Relaxed crystal structures

Li8Pb3 (R-3m), relaxed in PBE:
{"group": "R-3m", "cell": {"a": 4.758, "c": 32.29}, "sites": [["Li", "6c", 0, 0, 0.0883], ["Li", "6c", 0, 0, 0.1784], ["Li", "6c", 0, 0, 0.273], ["Li", "6c", 0, 0, 0.3618], ["Pb", "3a", 0, 0, 0], ["Pb", "6c", 0, 0, 0.4524]]}

Sb8Te3 (R-3m), relaxed in PBE:
{"group": "R-3m", "cell": {"a": 4.367, "c": 65.134}, "sites": [["Te", "3a", 0, 0, 0], ["Sb", "6c", 0, 0, 0.3636], ["Te", "6c", 0, 0, 0.2771], ["Sb", "6c", 0, 0, 0.0953], ["Sb", "6c", 0, 0, 0.4522], ["Sb", "6c", 0, 0, 0.1784]]}

Bi8Te3 (R-3m), relaxed in PBE:
{"group": "R-3m", "cell": {"a": 4.536, "c": 67.232}, "sites": [["Te", "3a", 0, 0, 0], ["Bi", "6c", 0, 0, 0.363], ["Te", "6c", 0, 0, 0.2785], ["Bi", "6c", 0, 0, 0.0924], ["Bi", "6c", 0, 0, 0.4503], ["Bi", "6c", 0, 0, 0.1789]]}

Ge2Sb4Te5 (R-3m), relaxed in PBE:
{"group": "R-3m", "cell": {"a": 4.314, "c": 63.506}, "sites": [["Te", "3a", 0, 0, 0], ["Ge", "6c", 0, 0, 0.3604], ["Te", "6c", 0, 0, 0.2798], ["Sb", "6c", 0, 0, 0.0852], ["Te", "6c", 0, 0, 0.4456], ["Sb", "6c", 0, 0, 0.179]]}

HfC (Fm-3m), relaxed in PBE:
{"group": "Fm-3m", "cell": {"a": 4.651}, "sites": [["Hf", "4a", 0, 0, 0], ["C", "4b", 0.5, 0.5, 0.5]]}

Sn2Sb4Te5 (R-3m), relaxed in PBE:
{"group": "R-3m", "cell": {"a": 4.417, "c": 64.317}, "sites": [["Te", "3a", 0, 0, 0], ["Sn", "6c", 0, 0, 0.3631], ["Te", "6c", 0, 0, 0.2743], ["Sb", "6c", 0, 0, 0.0896], ["Te", "6c", 0, 0, 0.4487], ["Sb", "6c", 0, 0, 0.1785]]}

Bi2Ge2Sb2Te5 (R-3m), relaxed in PBE:
{"group": "R-3m", "cell": {"a": 4.361, "c": 64.008}, "sites": [["Te", "3a", 0, 0, 0], ["Ge", "6c", 0, 0, 0.3598], ["Te", "6c", 0, 0, 0.2808], ["Bi", "6c", 0, 0, 0.0855], ["Te", "6c", 0, 0, 0.4466], ["Sb", "6c", 0, 0, 0.1787]]}

Mg2Sb4Te5 (R-3m), relaxed in PBE:
{"group": "R-3m", "cell": {"a": 4.314, "c": 63.59}, "sites": [["Te", "3a", 0, 0, 0], ["Mg", "6c", 0, 0, 0.3602], ["Te", "6c", 0, 0, 0.2806], ["Sb", "6c", 0, 0, 0.0849], ["Te", "6c", 0, 0, 0.4449], ["Sb", "6c", 0, 0, 0.1789]]}

Sn2Sb4Te2Se3 (R-3m), relaxed in PBE:
{"group": "R-3m", "cell": {"a": 4.285, "c": 63.251}, "sites": [["Se", "3a", 0, 0, 0], ["Sn", "6c", 0, 0, 0.3611], ["Se", "6c", 0, 0, 0.2783], ["Sb", "6c", 0, 0, 0.0835], ["Te", "6c", 0, 0, 0.4441], ["Sb", "6c", 0, 0, 0.1791]]}

Bi2Sn2Sb2Te2Se3 (R-3m), relaxed in PBE:
{"group": "R-3m", "cell": {"a": 4.335, "c": 63.661}, "sites": [["Se", "3a", 0, 0, 0], ["Sn", "6c", 0, 0, 0.3606], ["Se", "6c", 0, 0, 0.2792], ["Bi", "6c", 0, 0, 0.0836], ["Te", "6c", 0, 0, 0.4449], ["Sb", "6c", 0, 0, 0.1788]]}

Pb2Sb4Te2Se3 (R-3m), relaxed in PBE:
{"group": "R-3m", "cell": {"a": 4.322, "c": 63.772}, "sites": [["Se", "3a", 0, 0, 0], ["Pb", "6c", 0, 0, 0.3621], ["Se", "6c", 0, 0, 0.2761], ["Sb", "6c", 0, 0, 0.085], ["Te", "6c", 0, 0, 0.4451], ["Sb", "6c", 0, 0, 0.1789]]}
